Relaxed structures: P42/mnm IrO2(110) on Pnma NiSi(111)

4 cells of IrO2(110) on 2 of NiSi(111), with [001] along [1-10]; the film is strained by +0.1% and −5.0% in the plane and +1.5% along its normal. The learned potential PET-MAD placed the film on the substrate, for up to three pairs of terminations. DFT then relaxed up to 6 Å on each side of the interface, with the rest of the substrate held and the rest of the film rigid, and the same atoms of each slab alone.

The strained slab of P42/mnm IrO2(110) alone (32 Ir and 64 O atoms), relaxed in r2SCAN+rVV10:
96
Lattice="6.0976 0 0 2.4637 12.4527 0 0 0 25.6" pbc="T T F"
O 2.371 3.452 6.725
O 5.42 3.452 6.725
O 2.078 9.678 6.725
O 5.127 9.678 6.725
Ir 0.847 3.491 7.931
Ir 3.896 3.491 7.931
O 3.762 5.398 7.874
O 6.811 5.398 7.874
Ir 3.603 9.718 7.931
Ir 6.652 9.718 7.931
O 3.469 11.624 7.874
O 6.518 11.624 7.874
Ir 2.515 0.382 8.023
Ir 5.564 0.382 8.023
O 0.976 1.585 7.978
O 4.025 1.585 7.978
Ir 2.222 6.608 8.023
Ir 5.271 6.608 8.023
O 3.732 7.811 7.978
O 6.781 7.811 7.978
O 2.372 3.48 9.216
O 5.421 3.48 9.216
O 2.079 9.707 9.216
O 5.128 9.707 9.216
O 2.517 0.164 9.934
O 5.566 0.164 9.934
O 2.225 6.39 9.934
O 5.274 6.39 9.934
O 0.856 2.193 11.128
O 3.905 2.193 11.128
O 3.613 8.419 11.128
O 6.661 8.419 11.128
Ir 0.991 0.287 11.185
Ir 4.04 0.287 11.185
Ir 2.367 3.406 11.169
Ir 5.416 3.406 11.169
O 3.878 4.607 11.222
O 6.927 4.607 11.222
Ir 3.748 6.514 11.185
Ir 6.797 6.514 11.185
Ir 2.075 9.632 11.169
Ir 5.124 9.632 11.169
O 3.585 10.834 11.222
O 6.634 10.834 11.222
O 2.515 0.3 12.444
O 5.563 0.3 12.444
O 2.222 6.526 12.444
O 5.271 6.526 12.444
O 2.369 3.405 13.15
O 5.417 3.405 13.15
O 2.076 9.631 13.15
O 5.125 9.631 13.15
Ir 2.515 0.292 14.411
Ir 5.564 0.292 14.411
O 0.973 1.504 14.418
O 4.022 1.504 14.418
Ir 0.844 3.406 14.406
Ir 3.892 3.406 14.406
O 3.764 5.306 14.406
O 6.812 5.306 14.406
Ir 2.223 6.518 14.411
Ir 5.272 6.518 14.411
O 3.729 7.73 14.418
O 6.778 7.73 14.418
Ir 3.6 9.632 14.406
Ir 6.649 9.632 14.406
O 3.471 11.533 14.406
O 6.52 11.533 14.406
O 2.368 3.407 15.637
O 5.417 3.407 15.637
O 2.076 9.634 15.637
O 5.124 9.634 15.637
O 2.512 0.285 16.367
O 5.561 0.285 16.367
O 2.219 6.512 16.367
O 5.268 6.512 16.367
Ir 2.368 3.413 17.564
Ir 5.417 3.413 17.564
Ir 2.076 9.639 17.564
Ir 5.125 9.639 17.564
Ir 0.988 0.3 17.662
Ir 4.037 0.3 17.662
O 0.859 2.208 17.668
O 3.907 2.208 17.668
O 3.878 4.614 17.716
O 6.926 4.614 17.716
Ir 3.744 6.527 17.662
Ir 6.793 6.527 17.662
O 3.615 8.434 17.668
O 6.664 8.434 17.668
O 3.585 10.84 17.716
O 6.634 10.84 17.716
O 2.511 0.315 18.856
O 5.56 0.315 18.856
O 2.219 6.541 18.856
O 5.268 6.541 18.856

The interface (32 Ir, 40 Ni, 64 O and 40 Si atoms), relaxed in r2SCAN+rVV10:
176
Lattice="6.0976 0 0 2.4637 12.4527 0 0 0 38.4" pbc="T T F"
Ni 2.74 0.942 6.926
Ni 7.02 7.168 6.926
Si 4.907 1.406 7.215
Si 3.09 7.633 7.215
Si 6.986 5.046 7.402
Si 5.169 11.272 7.402
Si 3.219 4.424 7.544
Ni 4.796 6.068 7.535
Si 7.499 10.65 7.544
Ni 2.979 12.294 7.535
Ni 5.401 3.553 7.797
Ni 3.584 9.779 7.797
Si 1.106 2.139 7.872
Si 5.387 8.365 7.872
Ni 3.313 2.45 8.733
Ni 7.594 8.677 8.733
Ni 2.422 6.186 8.943
Ni 6.703 12.412 8.943
Si 0.356 0.308 9.694
Si 4.637 6.534 9.694
Ni 6.357 5 9.84
Ni 4.54 11.226 9.84
Si 4.959 3.247 10.052
Si 2.502 4.207 10.056
Si 3.142 9.473 10.052
Si 6.783 10.433 10.056
Ni 1.093 2.459 10.224
Ni 5.373 8.685 10.224
Si 2.802 0.918 10.414
Si 7.083 7.145 10.414
Ni 5.034 1.245 11.168
Ni 3.217 7.471 11.168
Ni 4.192 4.991 11.431
Ni 2.376 11.217 11.431
Si 6.433 5.287 12.139
Si 4.616 11.514 12.139
Ni 2.044 3.76 12.35
Ni 6.324 9.986 12.35
Si 0.635 1.997 12.493
Si 4.916 8.223 12.493
Si 4.292 3 12.552
Si 2.475 9.226 12.552
Ni 2.884 1.237 12.695
Ni 7.164 7.463 12.695
Si 2.776 5.936 12.907
Si 7.056 12.162 12.907
Ni 0.773 0.021 13.63
Ni 5.031 6.246 13.628
Ni 6.001 3.782 13.884
Ni 4.187 9.976 13.877
Si 2.162 4.026 14.699
Ni 2.017 8.784 14.802
Si 6.347 10.345 14.762
Si 6.182 1.786 14.957
Ni 3.924 2.536 14.987
Si 6.72 6.983 14.987
Si 2.481 0.755 15.073
Ni 2.885 6.267 15.07
Si 4.267 8.019 15.109
Ni 4.691 0 15.168
Si 2.818 10.949 15.328
Si 4.63 4.751 15.415
Ni 6.893 5.04 16.308
Ni 5.996 8.7 16.36
Ni 1.725 2.545 16.488
Ni 5.016 11.398 16.54
Ni 5.547 1.464 17.036
Si 2.116 8.932 17.141
Si 2.598 5.989 17.251
Si 3.912 2.919 17.372
Ni 2.523 11.281 17.434
Ni 4.069 7.624 17.509
Ni 4.702 5.113 17.613
Si 1.424 0.615 17.702
Si 6.349 6.872 17.678
Si 6.63 12.37 17.873
Si 6.323 3.411 18.049
Si 4.22 9.836 18.138
Ni 6.548 10.136 18.145
Ni 2.425 4.146 18.447
O 6.755 6.886 19.309
O 1.158 0.58 19.366
O 4.079 0.574 19.425
O 3.825 6.903 19.362
O 2.337 4.902 20.294
Ir 0.795 3.656 20.381
O 5.367 4.914 20.505
O 2.205 8.735 20.527
Ir 3.748 9.928 20.487
Ir 6.787 9.937 20.544
O 8.291 11.133 20.542
O 2.367 2.458 20.638
Ir 3.861 3.684 20.581
Ir 2.261 6.829 20.594
Ir 2.594 0.564 20.747
Ir 5.65 0.573 20.702
O 5.417 2.472 20.727
Ir 5.297 6.817 20.678
O 5.267 8.718 20.664
O 5.249 11.132 20.684
O 3.753 6.75 21.898
O 6.847 6.775 21.897
O 1.056 0.549 21.952
O 4.138 0.545 21.958
O 0.893 3.698 22.583
O 3.939 3.67 22.599
O 3.651 9.893 22.627
O 6.72 9.853 22.643
O 5.331 5.566 23.849
Ir 1.057 0.549 23.896
Ir 4.112 0.552 23.897
O 2.565 1.764 23.878
O 5.619 1.764 23.897
Ir 2.414 3.667 23.853
Ir 5.48 3.667 23.85
O 2.28 5.566 23.867
Ir 3.787 6.773 23.869
Ir 6.843 6.775 23.864
O 2.256 7.984 23.884
O 5.3 7.983 23.87
Ir 2.137 9.886 23.873
Ir 5.179 9.886 23.874
O 5.062 11.791 23.889
O 8.108 11.789 23.896
O 0.901 3.661 25.133
O 3.95 3.661 25.133
O 3.657 9.887 25.133
O 6.706 9.887 25.133
O 1.048 0.54 25.838
O 4.096 0.54 25.838
O 3.804 6.766 25.838
O 6.853 6.766 25.838
Ir 2.571 0.541 27.094
Ir 5.62 0.541 27.094
O 2.443 2.441 27.095
O 5.491 2.441 27.095
Ir 0.902 3.653 27.1
Ir 3.951 3.653 27.1
O 2.409 4.865 27.107
O 5.457 4.865 27.107
Ir 2.279 6.767 27.094
Ir 5.328 6.767 27.094
O 2.15 8.667 27.095
O 5.199 8.667 27.095
Ir 3.658 9.879 27.1
Ir 6.707 9.879 27.1
O 5.165 11.091 27.107
O 8.213 11.091 27.107
O 1.047 0.542 28.326
O 4.096 0.542 28.326
O 3.803 6.769 28.326
O 6.852 6.769 28.326
O 0.898 3.647 29.056
O 3.947 3.647 29.056
O 3.654 9.873 29.056
O 6.703 9.873 29.056
Ir 1.047 0.548 30.253
Ir 4.096 0.548 30.253
Ir 3.804 6.774 30.253
Ir 6.853 6.774 30.253
O 2.556 1.749 30.405
O 5.605 1.749 30.405
Ir 2.423 3.662 30.351
Ir 5.472 3.662 30.351
O 2.294 5.569 30.357
O 5.343 5.569 30.357
O 2.264 7.975 30.405
O 5.313 7.975 30.405
Ir 2.131 9.888 30.351
Ir 5.18 9.888 30.351
O 5.05 11.796 30.357
O 8.099 11.796 30.357
O 0.898 3.676 31.545
O 3.947 3.676 31.545
O 3.654 9.902 31.545
O 6.703 9.902 31.545

The interface (32 Ir, 40 Ni, 64 O and 40 Si atoms), relaxed in r2SCAN+rVV10:
176
Lattice="6.0976 0 0 2.4637 12.4527 0 0 0 38.4" pbc="T T F"
Si 3.081 2.707 7.05
Si 7.362 8.934 7.05
Si 0.781 0.235 7.23
Ni 4.714 1.145 7.242
Si 1.303 5.717 7.219
Si 5.062 6.461 7.23
Ni 2.897 7.371 7.242
Si 5.584 11.944 7.219
Ni 3.524 4.868 7.491
Ni 7.805 11.094 7.491
Si 5.37 3.432 7.621
Si 3.553 9.659 7.621
Ni 1.428 3.71 8.358
Ni 5.708 9.936 8.358
Ni 2.388 1.226 8.678
Ni 6.668 7.452 8.678
Si 4.646 1.576 9.422
Si 2.829 7.802 9.422
Ni 0.241 0.023 9.59
Ni 4.521 6.249 9.59
Si 3.125 4.47 9.737
Si 7.406 10.696 9.737
Si 6.778 5.456 9.773
Si 4.961 11.682 9.773
Ni 5.377 3.718 9.988
Ni 3.56 9.944 9.988
Si 0.983 2.192 10.135
Si 5.264 8.418 10.135
Ni 3.217 2.489 10.908
Ni 7.498 8.715 10.908
Ni 4.185 0.007 11.143
Ni 2.368 6.234 11.143
Si 0.335 0.31 11.87
Si 4.616 6.536 11.87
Ni 6.324 5.009 12.081
Ni 4.508 11.235 12.081
Si 4.916 3.246 12.225
Si 3.099 9.472 12.225
Si 2.475 4.249 12.284
Si 6.756 10.476 12.284
Ni 1.067 2.486 12.427
Ni 5.347 8.712 12.427
Si 2.776 0.959 12.638
Si 7.056 7.185 12.638
Ni 3.197 7.479 13.337
Ni 5.045 1.274 13.363
Ni 4.17 5.022 13.628
Ni 2.378 11.242 13.614
Si 6.409 5.257 14.398
Si 4.583 11.602 14.429
Ni 6.29 10.027 14.548
Si 4.353 3.037 14.745
Ni 2.073 3.769 14.651
Si 4.894 8.237 14.681
Si 2.414 9.235 14.695
Si 0.651 1.966 14.814
Ni 7.124 7.468 14.85
Ni 2.885 1.267 14.907
Si 7.122 12.225 15.096
Si 2.76 6 15.152
Ni 4.976 6.22 15.901
Ni 4.048 10.02 16.026
Ni 0.807 0.051 16.169
Ni 6.019 3.767 16.207
Si 6.386 10.392 16.8
Ni 3.842 2.637 16.893
Si 2.232 4.252 16.875
Ni 1.965 8.808 16.869
Si 6.676 7.065 17.096
Si 4.189 8.06 17.064
Ni 4.602 0.054 17.258
Si 2.489 0.929 17.435
Si 5.963 1.82 17.535
Ni 2.782 6.381 17.484
Si 4.601 4.585 17.896
Si 2.529 10.791 17.885
Ni 4.765 11.233 18.032
Ni 6.814 5.13 18.253
Ni 5.825 8.863 18.292
Ni 1.719 2.865 18.452
O 5.554 1.165 19.108
O 2.495 1.087 19.214
O 2.337 7.306 19.257
O 5.246 7.337 19.295
O 6.734 9.316 20.14
O 0.791 3.059 20.172
Ir 5.302 4.322 20.23
O 6.868 5.505 20.295
Ir 2.171 10.548 20.261
O 3.679 9.313 20.417
Ir 5.198 10.516 20.379
O 6.699 11.734 20.388
Ir 0.963 1.131 20.545
Ir 4.039 1.186 20.512
O 3.843 3.094 20.503
Ir 2.295 4.301 20.469
Ir 6.83 7.401 20.507
O 3.818 5.527 20.607
Ir 3.768 7.422 20.581
O 3.65 11.709 20.658
O 2.519 1.194 21.774
O 5.55 1.214 21.765
O 2.222 7.426 21.792
O 5.321 7.485 21.792
O 5.437 4.228 22.424
O 2.07 10.437 22.442
O 2.365 4.296 22.468
O 5.152 10.452 22.454
Ir 2.521 1.15 23.723
Ir 5.568 1.154 23.722
O 0.983 2.362 23.724
O 4.03 2.362 23.734
Ir 0.844 4.262 23.706
Ir 3.913 4.264 23.697
O 3.783 6.172 23.697
O 6.82 6.168 23.711
Ir 2.235 7.379 23.729
Ir 5.292 7.388 23.732
O 3.745 8.59 23.743
Ir 3.606 10.489 23.698
Ir 6.666 10.487 23.704
O 3.473 12.392 23.704
O 6.523 12.39 23.705
O 6.8 8.59 23.762
O 2.38 4.266 24.976
O 5.428 4.266 24.976
O 2.087 10.492 24.976
O 5.136 10.492 24.976
O 2.526 1.145 25.681
O 5.575 1.145 25.681
O 2.234 7.371 25.681
O 5.282 7.371 25.681
Ir 1.001 1.146 26.937
Ir 4.05 1.146 26.937
O 0.872 3.046 26.938
O 3.921 3.046 26.938
Ir 2.381 4.258 26.943
Ir 5.429 4.258 26.943
O 3.887 5.47 26.949
O 6.936 5.47 26.949
Ir 3.757 7.372 26.937
Ir 6.806 7.372 26.937
O 3.629 9.272 26.938
O 6.677 9.272 26.938
Ir 2.088 10.484 26.943
Ir 5.137 10.484 26.943
O 3.595 11.696 26.949
O 6.643 11.696 26.949
O 2.526 1.147 28.169
O 5.575 1.147 28.169
O 2.233 7.373 28.169
O 5.282 7.373 28.169
O 2.377 4.251 28.898
O 5.426 4.251 28.898
O 2.084 10.478 28.898
O 5.133 10.478 28.898
Ir 2.526 1.153 30.095
Ir 5.575 1.153 30.095
Ir 2.233 7.379 30.095
Ir 5.282 7.379 30.095
O 0.986 2.354 30.248
O 4.035 2.354 30.248
Ir 0.853 4.267 30.194
Ir 3.902 4.267 30.194
O 3.772 6.174 30.2
O 6.821 6.174 30.2
O 3.743 8.58 30.248
O 6.791 8.58 30.248
Ir 3.61 10.493 30.194
Ir 6.658 10.493 30.194
O 3.48 12.4 30.2
O 6.529 12.4 30.2
O 2.377 4.281 31.387
O 5.425 4.281 31.387
O 2.084 10.507 31.387
O 5.133 10.507 31.387
